Relaxed structures: P63/mmc Ru2B3(10-12) on I4/mmm Rb2HgO2(110)

2 cells of Ru2B3(10-12) on 2 of Rb2HgO2(110), with [1-210] along [1-10]; the film is strained by +4.0% and −0.6% in the plane and −1.2% along its normal. The learned potential PET-MAD placed the film on the substrate, for up to three pairs of terminations. DFT then relaxed up to 6 Å on each side of the interface, with the rest of the substrate held and the rest of the film rigid, and the same atoms of each slab alone.

The interface (60 B, 14 Hg, 28 O, 28 Rb and 40 Ru atoms), relaxed in r2SCAN+rVV10:
170
Lattice="5.7801 0 0 0 14.2626 0 0 0 44.8" pbc="T T F"
Rb 2.886 2.426 7.135
Rb 5.779 4.703 7.138
Rb 5.776 9.557 7.135
Rb 2.889 11.834 7.138
O 5.774 1.966 7.211
O 2.888 5.162 7.212
Hg 2.889 7.129 7.199
O 2.884 9.097 7.211
O 5.778 12.293 7.212
Hg 5.779 14.261 7.199
Hg 2.888 0 10.006
O 2.881 1.969 9.997
O 5.779 5.163 10.002
Hg 5.778 7.131 10.006
O 5.772 9.1 9.997
O 2.889 12.294 10.002
Rb 5.777 2.396 10.07
Rb 2.888 4.737 10.07
Rb 2.886 9.527 10.07
Rb 5.778 11.868 10.07
Hg 0 0 12.946
O 0 1.984 12.946
Rb 2.89 2.386 12.946
Rb 0 4.745 12.946
O 2.89 5.147 12.946
Hg 2.89 7.131 12.946
O 2.89 9.115 12.946
Rb 0 9.518 12.946
Rb 2.89 11.876 12.946
O 0 12.279 12.946
Hg 2.89 0 15.836
O 2.89 1.984 15.836
Rb 0 2.386 15.836
Rb 2.89 4.745 15.836
O 0 5.147 15.836
Hg 0 7.131 15.836
O 0 9.115 15.836
Rb 2.89 9.518 15.836
Rb 0 11.876 15.836
O 2.89 12.279 15.836
Hg 0 0 18.727
O 0 1.984 18.727
Rb 2.89 2.386 18.727
Rb 0 4.745 18.727
O 2.89 5.147 18.727
Hg 2.89 7.131 18.727
O 2.89 9.115 18.727
Rb 0 9.518 18.727
Rb 2.89 11.876 18.727
O 0 12.279 18.727
Hg 5.768 7.105 21.436
O 0.184 5.159 21.479
O 2.954 1.885 21.628
Rb 3.04 4.713 21.601
O 5.587 9.069 21.553
Rb 2.709 9.443 21.594
Hg 2.868 14.188 21.633
Rb 5.67 11.85 21.695
O 2.781 12.209 21.676
Rb 0.087 2.411 21.87
O 3.396 5.187 24.2
Rb 0.542 5.426 24.417
Rb 4.998 8.759 24.364
Rb 3.197 2.41 24.482
Rb 2.588 11.996 24.466
O 0.409 2.818 25.105
O 2.05 9.037 25.13
O 5.764 11.3 25.253
Hg 5.382 14.01 25.256
Hg 3.455 5.316 26.235
B 0.399 2.646 26.396
B 1.984 9.242 26.429
Ru 0.364 11.04 27.05
B 4.746 9.398 27.181
Ru 3.329 10.937 27.225
B 3.301 1.52 27.427
B 1.819 2.385 27.472
B 4.78 2.41 27.48
Ru 1.858 7.274 27.647
Ru 4.77 7.318 27.735
B 0.523 8.913 27.71
B 3.228 8.858 27.776
B 0.415 12.988 27.999
B 3.295 12.95 27.981
Ru 1.861 0.273 28.371
Ru 4.739 0.272 28.364
Ru 1.878 4.426 28.58
Ru 4.747 4.45 28.596
B 0.44 6.063 28.719
B 3.295 6.099 28.778
B 0.429 10.192 29.074
B 3.286 10.218 29.121
B 1.855 2.348 29.269
B 4.765 2.361 29.271
Ru 1.829 11.869 29.35
Ru 4.772 11.879 29.363
B 0.424 3.403 29.8
B 3.308 3.406 29.814
Ru 0.433 8.165 29.889
Ru 3.293 8.167 29.902
B 4.759 9.806 30.144
B 1.853 9.809 30.152
B 1.879 13.905 30.345
B 4.739 13.904 30.344
Ru 0.42 1.328 30.618
Ru 3.31 1.333 30.63
Ru 0.42 5.408 30.856
Ru 3.309 5.419 30.873
B 1.857 7.078 31.127
B 4.761 7.08 31.122
B 1.86 11.195 31.389
B 4.757 11.194 31.39
B 0.419 3.33 31.633
B 3.31 3.334 31.635
Ru 0.419 12.864 31.649
Ru 3.308 12.86 31.638
B 1.865 4.384 32.15
B 4.755 4.384 32.15
Ru 1.862 9.114 32.179
Ru 4.752 9.114 32.179
B 0.419 10.784 32.436
B 3.31 10.784 32.436
B 0.421 0.613 32.683
B 3.311 0.613 32.683
Ru 1.865 2.305 32.93
Ru 4.755 2.305 32.93
Ru 1.864 6.386 33.171
Ru 4.754 6.386 33.171
B 0.419 8.076 33.448
B 3.309 8.076 33.448
B 0.42 12.179 33.701
B 3.311 12.179 33.701
Ru 1.865 13.839 33.933
Ru 4.755 13.839 33.933
B 1.864 4.308 33.962
B 4.754 4.308 33.962
B 0.419 5.354 34.464
B 3.309 5.354 34.464
Ru 0.417 10.078 34.51
Ru 3.307 10.078 34.51
B 1.865 11.811 34.772
B 4.755 11.811 34.772
B 1.868 1.569 34.968
B 4.758 1.569 34.968
Ru 0.419 3.277 35.198
Ru 3.309 3.277 35.198
Ru 0.418 7.287 35.453
Ru 3.308 7.287 35.453
B 1.865 9.058 35.81
B 4.755 9.058 35.81
B 1.868 13.33 36.186
B 4.758 13.33 36.186
Ru 0.423 0.656 36.268
Ru 3.313 0.656 36.268
B 0.417 5.25 36.319
B 3.307 5.25 36.319
Ru 1.867 11.229 36.743
Ru 4.757 11.229 36.743
B 1.861 6.235 36.831
B 4.751 6.235 36.831
B 0.422 9.483 36.961
B 3.312 9.483 36.961
B 0.422 12.787 36.986
B 3.312 12.787 36.986
B 0.412 2.476 37.285
B 3.303 2.476 37.285
Ru 1.863 4.11 37.41
Ru 4.753 4.11 37.41
Ru 1.865 8.149 37.62
Ru 4.755 8.149 37.62

The strained slab of P63/mmc Ru2B3(10-12) alone (60 B and 40 Ru atoms), relaxed in r2SCAN+rVV10:
100
Lattice="5.7801 0 0 0 14.2626 0 0 0 24" pbc="T T F"
B 1.863 9.406 6.64
B 4.748 9.406 6.64
Ru 0.415 10.906 6.912
Ru 3.306 10.906 6.916
B 3.306 1.578 7.039
B 0.416 3.242 7.026
B 1.859 2.413 7.183
B 4.753 2.413 7.183
Ru 1.865 7.273 7.379
Ru 4.746 7.273 7.379
B 0.415 8.819 7.385
B 3.305 8.828 7.427
B 0.416 13.005 7.713
B 3.306 12.96 7.745
Ru 1.869 0.271 8.067
Ru 4.743 0.271 8.068
Ru 1.845 4.383 8.303
Ru 4.766 4.383 8.303
B 3.306 6.025 8.408
B 0.415 6.087 8.43
B 0.415 10.213 8.822
B 3.305 10.23 8.832
B 1.856 2.296 9.024
B 4.756 2.296 9.025
Ru 1.848 11.898 9.1
Ru 4.763 11.898 9.1
B 3.306 3.372 9.539
B 0.416 3.382 9.581
Ru 0.415 8.153 9.601
Ru 3.305 8.16 9.604
B 1.858 9.808 9.86
B 4.752 9.808 9.86
B 1.877 13.911 10.053
B 4.736 13.911 10.053
Ru 0.416 1.315 10.355
Ru 3.306 1.317 10.368
Ru 0.416 5.411 10.593
Ru 3.306 5.405 10.572
B 1.861 7.072 10.837
B 4.749 7.072 10.837
B 1.86 11.188 11.117
B 4.752 11.188 11.117
B 0.416 3.329 11.376
B 3.306 3.329 11.355
Ru 0.416 12.853 11.37
Ru 3.306 12.858 11.371
B 1.862 4.379 11.873
B 4.752 4.379 11.873
Ru 1.859 9.108 11.902
Ru 4.749 9.108 11.902
B 0.416 10.779 12.159
B 3.306 10.779 12.159
B 0.417 0.608 12.406
B 3.307 0.608 12.406
Ru 1.861 2.3 12.653
Ru 4.751 2.3 12.653
Ru 1.86 6.381 12.894
Ru 4.75 6.381 12.894
B 0.416 8.071 13.171
B 3.306 8.071 13.171
B 0.417 12.174 13.424
B 3.307 12.174 13.424
B 1.861 4.303 13.685
B 4.751 4.303 13.685
Ru 1.862 13.834 13.656
Ru 4.752 13.834 13.656
B 0.415 5.349 14.187
B 3.305 5.349 14.187
Ru 0.414 10.073 14.233
Ru 3.304 10.073 14.233
B 1.862 11.806 14.495
B 4.752 11.806 14.495
B 1.864 1.564 14.691
B 4.755 1.564 14.691
Ru 0.416 3.272 14.921
Ru 3.306 3.272 14.921
Ru 0.415 7.282 15.175
Ru 3.305 7.282 15.175
B 1.861 9.053 15.533
B 4.752 9.053 15.533
B 1.864 13.325 15.909
B 4.755 13.325 15.909
Ru 0.42 0.651 15.991
Ru 3.31 0.651 15.991
B 0.414 5.245 16.042
B 3.304 5.245 16.042
Ru 1.863 11.224 16.466
Ru 4.753 11.224 16.466
B 1.857 6.23 16.554
B 4.747 6.23 16.554
B 0.419 9.478 16.684
B 3.309 9.478 16.684
B 0.419 12.781 16.709
B 3.309 12.781 16.709
B 0.409 2.471 17.008
B 3.299 2.471 17.008
Ru 1.859 4.104 17.134
Ru 4.749 4.104 17.134
Ru 1.862 8.144 17.343
Ru 4.752 8.144 17.343

The interface (60 B, 14 Hg, 28 O, 28 Rb and 40 Ru atoms), relaxed in r2SCAN+rVV10:
170
Lattice="5.7801 0 0 0 14.2626 0 0 0 44.8" pbc="T T F"
Rb 2.886 2.426 6.988
Rb 5.779 4.703 6.992
Rb 5.776 9.557 6.988
Rb 2.889 11.834 6.992
O 5.774 1.966 7.065
O 2.888 5.162 7.066
Hg 2.889 7.129 7.053
O 2.884 9.097 7.065
O 5.778 12.293 7.066
Hg 5.779 14.261 7.053
Hg 2.888 0 9.859
O 2.881 1.969 9.85
Rb 5.777 2.396 9.924
Rb 2.888 4.737 9.923
O 5.779 5.163 9.856
Hg 5.778 7.131 9.859
O 5.772 9.1 9.85
Rb 2.886 9.527 9.924
Rb 5.778 11.868 9.923
O 2.889 12.294 9.856
Hg 0 0 12.8
O 0 1.984 12.8
Rb 2.89 2.386 12.8
Rb 0 4.745 12.8
O 2.89 5.147 12.8
Hg 2.89 7.131 12.8
O 2.89 9.115 12.8
Rb 0 9.518 12.8
Rb 2.89 11.876 12.8
O 0 12.279 12.8
Hg 2.89 0 15.69
O 2.89 1.984 15.69
Rb 0 2.386 15.69
Rb 2.89 4.745 15.69
O 0 5.147 15.69
Hg 0 7.131 15.69
O 0 9.115 15.69
Rb 2.89 9.518 15.69
Rb 0 11.876 15.69
O 2.89 12.279 15.69
Hg 0 0 18.58
O 0 1.984 18.58
Rb 2.89 2.386 18.58
Rb 0 4.745 18.58
O 2.89 5.147 18.58
Hg 2.89 7.131 18.58
O 2.89 9.115 18.58
Rb 0 9.518 18.58
Rb 2.89 11.876 18.58
O 0 12.279 18.58
Rb 0.015 2.496 21.346
Hg 2.895 0.082 21.404
O 2.91 2.05 21.37
Rb 5.778 11.941 21.45
Rb 2.89 4.838 21.544
O 5.779 5.3 21.548
Hg 5.772 7.273 21.548
O 5.765 9.239 21.529
Rb 2.877 9.439 21.545
O 2.884 12.371 21.454
O 0.066 2.027 23.952
O 2.858 8.98 24.243
Rb 2.905 11.663 24.175
Rb 2.948 2.074 24.316
Rb 0.011 4.643 24.434
Hg 0.054 0.216 24.627
Rb 5.75 9.368 24.821
O 5.752 12.534 25.24
O 2.825 4.422 25.512
Hg 2.844 7.798 25.914
B 2.801 4.513 26.83
Ru 1.381 12.915 26.831
B 2.747 0.28 26.912
Ru 4.31 12.967 26.881
B 4.349 0.795 27.442
B 5.699 4.58 27.475
Ru 1.343 6.122 27.584
Ru 4.28 6.106 27.593
B 1.387 10.932 27.623
B 4.295 10.895 27.636
B 2.847 11.87 27.894
Ru 2.8 2.265 28.005
B 5.726 11.85 27.988
Ru 5.654 2.4 28.057
B 1.447 3.997 28.063
B 4.167 4.004 28.123
B 1.347 8.147 28.282
B 4.288 8.138 28.291
Ru 2.825 9.828 28.739
Ru 5.723 9.784 28.754
Ru 2.816 13.855 29.03
Ru 5.705 13.9 29.044
B 1.339 1.334 29.251
B 4.256 1.336 29.287
B 1.391 5.416 29.491
B 4.243 5.421 29.508
Ru 2.817 7.118 29.765
Ru 5.711 7.109 29.771
B 2.82 11.793 29.796
B 5.719 11.809 29.805
Ru 1.379 3.37 30.299
Ru 4.257 3.369 30.309
B 1.374 12.858 30.301
B 4.277 12.862 30.303
B 2.814 5.029 30.565
B 5.712 5.025 30.558
B 2.822 9.112 30.794
B 5.71 9.093 30.791
Ru 1.377 10.788 31.082
Ru 4.272 10.789 31.08
Ru 1.383 0.626 31.306
Ru 4.257 0.628 31.313
B 2.817 2.323 31.571
B 5.715 2.31 31.567
B 2.821 6.408 31.814
B 5.711 6.404 31.813
Ru 1.376 8.079 32.081
Ru 4.266 8.079 32.081
B 1.377 12.807 32.106
B 4.267 12.807 32.106
Ru 2.819 4.326 32.621
Ru 5.709 4.326 32.621
B 2.822 13.858 32.592
B 5.712 13.858 32.592
B 1.377 5.996 32.878
B 4.267 5.996 32.878
B 1.378 10.079 33.117
B 4.268 10.079 33.117
Ru 2.822 11.782 33.366
Ru 5.712 11.782 33.366
Ru 2.821 1.617 33.615
Ru 5.711 1.617 33.615
B 1.376 3.291 33.93
B 4.266 3.291 33.93
B 1.378 7.389 34.143
B 4.268 7.389 34.143
Ru 2.823 9.049 34.371
Ru 5.713 9.049 34.371
B 2.821 13.804 34.399
B 5.712 13.804 34.399
B 1.376 0.602 34.898
B 4.266 0.602 34.898
Ru 1.375 5.283 34.925
Ru 4.265 5.283 34.925
B 2.822 6.997 35.181
B 5.712 6.997 35.181
B 2.824 11.046 35.405
B 5.714 11.046 35.405
Ru 1.376 12.765 35.616
Ru 4.266 12.765 35.616
Ru 1.377 2.586 35.985
Ru 4.267 2.586 35.985
B 2.823 4.299 36.323
B 5.713 4.299 36.323
B 2.825 8.514 36.65
B 5.715 8.514 36.65
Ru 1.379 10.116 36.693
Ru 4.269 10.116 36.693
B 1.375 0.502 36.772
B 4.264 0.502 36.772
B 2.821 1.431 37.056
B 5.711 1.431 37.056
Ru 2.823 6.391 37.102
Ru 5.713 6.391 37.102
B 1.379 7.862 37.361
B 4.269 7.862 37.361
B 1.362 11.947 37.685
B 4.252 11.947 37.685
Ru 2.82 13.614 37.812
Ru 5.71 13.614 37.812

The strained slab of P63/mmc Ru2B3(10-12) alone (60 B and 40 Ru atoms), relaxed in r2SCAN+rVV10:
100
Lattice="5.7801 0 0 0 14.2626 0 0 0 24" pbc="T T F"
B 2.846 0.381 6.542
Ru 4.212 12.99 6.54
Ru 1.404 12.992 6.573
B 2.819 4.554 6.958
B 5.714 4.557 6.975
B 1.249 0.799 7.071
Ru 1.378 6.039 7.246
Ru 4.267 6.051 7.24
B 1.356 10.891 7.246
B 4.273 10.953 7.219
B 2.809 11.812 7.481
B 5.711 11.836 7.531
Ru 2.815 2.294 7.646
Ru 5.747 2.37 7.688
B 4.256 3.941 7.674
B 1.383 3.962 7.773
B 1.379 8.109 8.028
B 4.27 8.106 8.009
Ru 2.827 9.793 8.354
Ru 5.703 9.759 8.366
Ru 2.83 13.884 8.714
Ru 5.719 13.879 8.676
B 1.373 1.324 8.937
B 4.289 1.33 8.906
B 1.375 5.418 9.173
B 4.263 5.409 9.156
Ru 2.821 7.124 9.428
Ru 5.707 7.113 9.429
B 2.828 11.786 9.425
B 5.708 11.784 9.405
B 1.37 12.847 9.941
B 4.274 12.842 9.94
Ru 1.37 3.354 9.96
Ru 4.26 3.355 9.952
B 2.822 5.018 10.206
B 5.703 5.015 10.206
B 2.821 9.116 10.428
B 5.714 9.106 10.422
Ru 1.375 10.78 10.711
Ru 4.269 10.778 10.714
Ru 1.375 0.617 10.959
Ru 4.266 0.613 10.953
B 2.821 2.313 11.214
B 5.7 2.3 11.216
B 2.82 6.394 11.465
B 5.709 6.393 11.465
Ru 1.374 8.068 11.724
Ru 4.264 8.068 11.724
B 1.375 12.796 11.748
B 4.266 12.796 11.748
B 2.82 13.847 12.234
B 5.71 13.847 12.234
Ru 2.817 4.314 12.264
Ru 5.707 4.314 12.264
B 1.375 5.985 12.52
B 4.265 5.985 12.52
B 1.376 10.068 12.76
B 4.266 10.068 12.76
Ru 2.82 11.771 13.009
Ru 5.71 11.771 13.009
Ru 2.819 1.606 13.258
Ru 5.709 1.606 13.258
B 1.374 3.28 13.573
B 4.264 3.28 13.573
B 1.376 7.378 13.786
B 4.266 7.378 13.786
Ru 2.821 9.038 14.013
Ru 5.711 9.038 14.013
B 2.82 13.793 14.042
B 5.71 13.793 14.042
B 1.374 0.591 14.54
B 4.264 0.591 14.54
Ru 1.373 5.272 14.567
Ru 4.263 5.272 14.567
B 2.82 6.986 14.824
B 5.71 6.986 14.824
B 2.823 11.035 15.047
B 5.713 11.035 15.047
Ru 1.374 12.754 15.259
Ru 4.264 12.754 15.259
Ru 1.375 2.575 15.627
Ru 4.265 2.575 15.627
B 2.821 4.288 15.966
B 5.711 4.288 15.966
B 2.823 8.503 16.293
B 5.713 8.503 16.293
Ru 1.377 10.105 16.335
Ru 4.268 10.105 16.335
B 1.373 0.491 16.414
B 4.263 0.491 16.414
B 2.819 1.42 16.699
B 5.709 1.42 16.699
Ru 2.822 6.38 16.744
Ru 5.712 6.38 16.744
B 1.378 7.851 17.004
B 4.268 7.851 17.004
B 1.36 11.936 17.328
B 4.25 11.936 17.328
Ru 2.818 13.603 17.454
Ru 5.708 13.603 17.454

The interface (60 B, 14 Hg, 28 O, 28 Rb and 40 Ru atoms), relaxed in r2SCAN+rVV10:
170
Lattice="5.7801 0 0 0 14.2626 0 0 0 44.8" pbc="T T F"
O 5.774 1.966 7.13
Rb 2.886 2.426 7.054
Rb 5.779 4.703 7.057
O 2.888 5.162 7.131
Hg 2.889 7.129 7.118
O 2.884 9.097 7.13
Rb 5.776 9.557 7.054
Rb 2.889 11.834 7.057
O 5.778 12.293 7.131
Hg 5.779 14.261 7.118
Hg 2.888 0 9.924
O 2.881 1.969 9.915
O 5.779 5.163 9.921
Hg 5.778 7.131 9.924
O 5.772 9.1 9.915
O 2.889 12.294 9.921
Rb 5.777 2.396 9.989
Rb 2.888 4.737 9.988
Rb 2.886 9.527 9.989
Rb 5.778 11.868 9.988
Hg 0 0 12.865
O 0 1.984 12.865
Rb 2.89 2.386 12.865
Rb 0 4.745 12.865
O 2.89 5.147 12.865
Hg 2.89 7.131 12.865
O 2.89 9.115 12.865
Rb 0 9.518 12.865
Rb 2.89 11.876 12.865
O 0 12.279 12.865
Hg 2.89 0 15.755
O 2.89 1.984 15.755
Rb 0 2.386 15.755
Rb 2.89 4.745 15.755
O 0 5.147 15.755
Hg 0 7.131 15.755
O 0 9.115 15.755
Rb 2.89 9.518 15.755
Rb 0 11.876 15.755
O 2.89 12.279 15.755
Hg 0 0 18.645
O 0 1.984 18.645
Rb 2.89 2.386 18.645
Rb 0 4.745 18.645
O 2.89 5.147 18.645
Hg 2.89 7.131 18.645
O 2.89 9.115 18.645
Rb 0 9.518 18.645
Rb 2.89 11.876 18.645
O 0 12.279 18.645
O 5.777 5.273 21.444
Rb 5.771 11.992 21.426
O 2.898 1.888 21.47
Rb 2.887 4.679 21.493
Rb 2.874 9.44 21.512
Rb 0.005 2.44 21.569
Hg 5.771 7.223 21.555
O 5.765 9.214 21.626
Hg 2.889 14.206 21.596
O 2.881 12.215 21.683
O 2.888 5.323 24.069
O 0.036 2.114 24.241
Rb 5.715 9.95 24.325
Rb 5.772 4.861 24.471
Rb 2.836 11.873 24.507
Hg 2.844 7.163 24.678
Rb 2.909 2.568 24.758
Hg 0.005 0.306 24.96
O 2.783 9.136 25.248
O 5.692 12.598 25.547
Ru 1.371 8.843 26.986
Ru 4.17 8.834 26.985
Ru 1.301 12.813 27.213
Ru 4.248 12.851 27.249
B 2.681 0.164 27.282
B 4.306 0.628 27.748
B 2.75 4.186 27.686
B 5.636 4.19 27.695
B 5.657 7.559 27.682
B 1.316 10.749 27.769
B 4.238 10.711 27.811
Ru 4.196 5.722 27.931
Ru 1.304 5.755 27.937
B 2.763 7.515 27.862
B 2.775 11.74 28.3
Ru 2.751 2.069 28.426
B 5.66 11.689 28.366
Ru 5.6 2.117 28.454
B 1.31 3.683 28.512
B 4.189 3.695 28.583
B 4.242 7.837 28.823
B 1.288 7.856 28.831
Ru 5.655 9.63 29.175
Ru 2.765 9.703 29.2
Ru 2.748 13.659 29.433
Ru 5.653 13.676 29.454
B 1.28 1.117 29.678
B 4.206 1.094 29.704
B 1.315 5.168 29.91
B 4.208 5.174 29.919
Ru 2.763 6.881 30.16
Ru 5.655 6.866 30.177
B 2.761 11.61 30.192
B 5.656 11.598 30.193
Ru 1.321 3.135 30.728
Ru 4.206 3.131 30.738
B 1.311 12.659 30.712
B 4.215 12.66 30.711
B 2.761 4.799 30.976
B 5.655 4.789 30.978
B 2.767 8.902 31.211
B 5.652 8.889 31.201
Ru 1.317 10.584 31.48
Ru 4.213 10.585 31.482
Ru 1.323 0.402 31.725
Ru 4.204 0.402 31.728
B 2.764 2.09 31.992
B 5.654 2.09 31.992
B 2.765 6.181 32.236
B 5.656 6.181 32.236
Ru 1.32 7.854 32.495
Ru 4.21 7.854 32.495
B 1.321 12.582 32.52
B 4.212 12.582 32.52
Ru 2.764 4.102 33.021
Ru 5.654 4.102 33.021
B 2.766 13.653 33.014
B 5.656 13.653 33.014
B 1.32 5.774 33.283
B 4.21 5.774 33.283
B 1.322 9.887 33.544
B 4.212 9.887 33.544
Ru 2.766 11.562 33.794
Ru 5.656 11.562 33.794
Ru 2.765 1.387 34.021
Ru 5.655 1.387 34.021
B 1.321 3.063 34.323
B 4.211 3.063 34.323
B 1.322 7.161 34.539
B 4.212 7.161 34.539
Ru 2.766 8.825 34.778
Ru 5.656 8.825 34.778
B 2.767 13.563 34.828
B 5.657 13.563 34.828
B 1.321 0.376 35.337
B 4.211 0.376 35.337
Ru 1.321 5.071 35.311
Ru 4.211 5.071 35.311
B 2.767 6.759 35.571
B 5.657 6.759 35.571
B 2.767 10.97 35.992
B 5.657 10.97 35.992
Ru 1.322 12.608 36.086
Ru 4.212 12.608 36.086
Ru 1.325 2.425 36.338
Ru 4.215 2.425 36.338
B 2.769 4.066 36.711
B 5.659 4.066 36.711
B 2.769 8.176 36.973
B 5.659 8.176 36.973
Ru 1.321 9.725 36.968
Ru 4.211 9.725 36.968
B 1.322 0.299 37.168
B 4.213 0.299 37.168
B 2.771 1.141 37.287
B 5.661 1.141 37.287
Ru 2.768 6.103 37.498
Ru 5.658 6.103 37.498
B 1.323 7.588 37.735
B 4.214 7.588 37.735

The strained slab of P63/mmc Ru2B3(10-12) alone (60 B and 40 Ru atoms), relaxed in r2SCAN+rVV10:
100
Lattice="5.7801 0 0 0 14.2626 0 0 0 24" pbc="T T F"
Ru 1.308 8.886 6.627
Ru 4.206 8.892 6.622
B 5.627 0.218 6.905
Ru 1.29 12.844 6.906
Ru 4.239 12.848 6.879
B 2.749 4.225 7.301
B 5.645 4.231 7.277
B 2.756 7.565 7.323
B 5.645 7.573 7.341
B 1.461 0.616 7.415
B 4.201 10.796 7.4
Ru 1.311 5.766 7.543
Ru 4.191 5.792 7.539
B 1.329 10.743 7.477
B 5.647 11.748 7.945
Ru 5.651 2.09 8.028
B 2.762 11.739 7.964
Ru 2.72 2.158 8.074
B 4.21 3.717 8.097
B 1.298 3.731 8.177
B 1.316 7.895 8.425
B 4.195 7.912 8.427
Ru 2.762 9.704 8.836
Ru 5.643 9.734 8.818
Ru 2.749 13.709 9.055
Ru 5.634 13.71 9.089
B 1.306 1.141 9.322
B 4.178 1.154 9.296
B 1.312 5.219 9.524
B 4.202 5.214 9.511
Ru 2.759 6.912 9.779
Ru 5.646 6.918 9.77
B 2.76 11.645 9.811
B 5.64 11.646 9.828
Ru 1.313 3.172 10.345
Ru 4.209 3.176 10.337
B 1.318 12.701 10.332
B 4.192 12.698 10.333
B 2.763 4.836 10.585
B 5.645 4.838 10.585
B 2.755 8.921 10.827
B 5.649 8.931 10.825
Ru 1.314 10.625 11.104
Ru 4.2 10.624 11.106
Ru 1.312 0.443 11.344
Ru 4.2 0.44 11.338
B 2.758 2.129 11.606
B 5.648 2.129 11.606
B 2.759 6.221 11.85
B 5.649 6.221 11.85
Ru 1.314 7.893 12.109
Ru 4.204 7.893 12.109
B 1.315 12.622 12.133
B 4.205 12.622 12.133
Ru 2.758 4.141 12.634
Ru 5.648 4.141 12.634
B 2.76 13.692 12.627
B 5.65 13.692 12.627
B 1.314 5.814 12.897
B 4.204 5.814 12.897
B 1.316 9.927 13.157
B 4.206 9.927 13.157
Ru 2.76 11.601 13.408
Ru 5.65 11.601 13.408
Ru 2.759 1.427 13.635
Ru 5.649 1.427 13.635
B 1.314 3.103 13.937
B 4.205 3.103 13.937
B 1.316 7.201 14.153
B 4.206 7.201 14.153
Ru 2.759 8.865 14.392
Ru 5.649 8.865 14.392
B 2.761 13.603 14.442
B 5.651 13.603 14.442
Ru 1.314 5.111 14.924
Ru 4.204 5.111 14.924
B 1.315 0.415 14.951
B 4.205 0.415 14.951
B 2.761 6.799 15.185
B 5.651 6.799 15.185
B 2.76 11.01 15.606
B 5.65 11.01 15.606
Ru 1.315 12.648 15.7
Ru 4.205 12.648 15.7
Ru 1.319 2.464 15.952
Ru 4.209 2.464 15.952
B 2.763 4.106 16.325
B 5.653 4.106 16.325
B 2.762 8.216 16.587
B 5.652 8.216 16.587
Ru 1.315 9.765 16.581
Ru 4.205 9.765 16.581
B 1.316 0.339 16.782
B 4.206 0.339 16.782
B 2.764 1.181 16.901
B 5.654 1.181 16.901
Ru 2.761 6.143 17.112
Ru 5.651 6.143 17.112
B 1.317 7.628 17.348
B 4.207 7.628 17.348
